Relaxed structures from a DFT study of the aqueous cleavage of the Si-C bond of Si(OH)3-C(SiH3)3 (a cluster model of SiC or SiCO) by HF2⁻; 3 further explicit waters

They can include metastable forms and fragments. Learned potentials proposed many of the starting structures.

The reactants' complex (1 C, 2 F, 19 H, 6 O and 4 Si atoms, charge -1, singlet), relaxed in B3LYP-D4 in a continuum of water:
32
pbc="F F F"
O -0.132 0.954 -0.768
Si -0.023 -0.165 0.439
O -0.009 -1.674 -0.202
O -1.265 0.019 1.495
C 1.566 0.105 1.358
Si 1.506 -0.726 3.049
Si 3.01 -0.615 0.383
Si 1.872 1.949 1.604
F -3.65 -0.667 -1.537
F -3.577 -1.076 0.722
O 0.317 0.064 -3.37
O -1.435 -1.912 -2.47
O -2.544 1.756 -1.534
H -1.038 1.309 -1.002
H -0.541 -1.832 -1.031
H -2.135 -0.385 1.263
H 2.891 -0.908 3.558
H 0.763 0.112 4.024
H 0.863 -2.06 2.968
H 4.278 0.002 0.855
H 2.869 -0.335 -1.067
H 3.108 -2.082 0.587
H 0.618 2.659 1.956
H 2.843 2.144 2.713
H 2.445 2.559 0.378
H -3.63 -0.897 -0.341
H -0.007 0.755 -3.967
H 0.267 0.461 -2.47
H -2.273 -1.467 -2.208
H -0.916 -1.226 -2.949
H -3.015 2.285 -0.873
H -3.025 0.892 -1.565

The products' complex (1 C, 2 F, 19 H, 6 O and 4 Si atoms, charge -1, singlet), relaxed in B3LYP-D4 in a continuum of water:
32
pbc="F F F"
O 3.415 0.023 0.833
Si 2.191 0.563 1.742
O 1.07 -0.569 2.049
O 1.542 1.952 1.21
C -1.696 0.231 0.027
Si -2.051 1.737 1.089
Si -2.318 -1.365 0.795
Si -2.279 0.439 -1.744
F 2.827 0.982 3.17
F 2.937 -1.751 -0.881
O 1.411 -0.358 -2.44
O 1.299 -2.892 0.754
O 1.227 2.154 -1.422
H 3.254 -0.695 0.133
H -0.594 0.141 -0.017
H 1.381 2.045 0.228
H -3.522 1.924 1.213
H -1.486 2.965 0.476
H -1.494 1.576 2.454
H -1.976 -1.447 2.237
H -3.796 -1.452 0.667
H -1.725 -2.539 0.102
H -1.824 -0.703 -2.581
H -1.739 1.692 -2.334
H -3.762 0.499 -1.801
H 1.916 -2.548 0.048
H 1.239 1.239 -1.809
H 0.372 2.531 -1.679
H 0.592 -0.861 -2.563
H 1.123 -1.461 1.603
H 0.48 -3.125 0.291
H 1.984 -0.925 -1.849

An intermediate (1 C, 2 F, 19 H, 6 O and 4 Si atoms, charge -1, singlet), relaxed in B3LYP-D4 in a continuum of water:
32
pbc="F F F"
O -1.164 -1.705 -0.576
Si 0.072 -0.737 -1.221
O 0.917 -0.809 0.347
O 1.476 -1.346 -1.909
C -0.189 1.153 -1.197
Si -0.203 1.833 -2.954
Si -1.859 1.533 -0.429
Si 1.15 2.013 -0.193
F -0.733 -0.872 -2.79
F 3.077 -1.539 0.911
O -0.252 -0.522 2.822
O 2.334 -1.363 3.576
O -2.215 -2.123 1.889
H -1.861 -1.892 -1.222
H 0.428 -0.666 1.19
H 1.403 -1.467 -2.865
H 0.883 1.257 -3.786
H 0.029 3.305 -2.919
H -1.505 1.64 -3.64
H -2.96 0.86 -1.162
H -1.916 1.113 0.993
H -2.123 2.998 -0.472
H 1.115 3.478 -0.464
H 0.964 1.862 1.271
H 2.508 1.543 -0.564
H 2.076 -1.205 0.601
H -1.033 -1.102 2.632
H -0.607 0.371 2.95
H 1.414 -1.07 3.41
H 2.706 -1.459 2.675
H -2.102 -3.057 2.119
H -1.831 -2.028 0.98

An intermediate (1 C, 2 F, 19 H, 6 O and 4 Si atoms, charge -1, singlet), relaxed in B3LYP-D4 in a continuum of water:
32
pbc="F F F"
O 0.076 2.321 -1.285
Si -1.383 2.883 -0.882
O -1.408 4.126 0.157
O -2.382 1.718 -0.327
C -0.138 -1.976 -0.584
Si 1.368 -2.988 -0.636
Si -0.839 -1.453 -2.169
Si -1.292 -2.268 0.785
F -0.333 3.59 2.53
F -1.991 3.508 -2.237
O -0.173 1.219 2.545
O 0.973 0.465 0.314
O 3.689 -0.001 0.557
H 0.487 1.611 -0.698
H -1.018 3.996 1.054
H -2.351 0.847 -0.76
H 1.217 -4.432 -1.027
H 2.058 -3.043 0.691
H 2.371 -2.453 -1.609
H -1.488 -2.5 -3.03
H 0.17 -0.814 -3.069
H -1.931 -0.439 -1.99
H -2.138 -3.51 0.729
H -2.287 -1.16 0.928
H -0.586 -2.371 2.1
H -0.264 2.533 2.545
H 0.275 0.9 1.696
H -1.066 0.838 2.533
H 1.946 0.324 0.394
H 0.578 -0.433 -0.016
H 4.063 -0.217 -0.312
H 3.794 -0.818 1.071
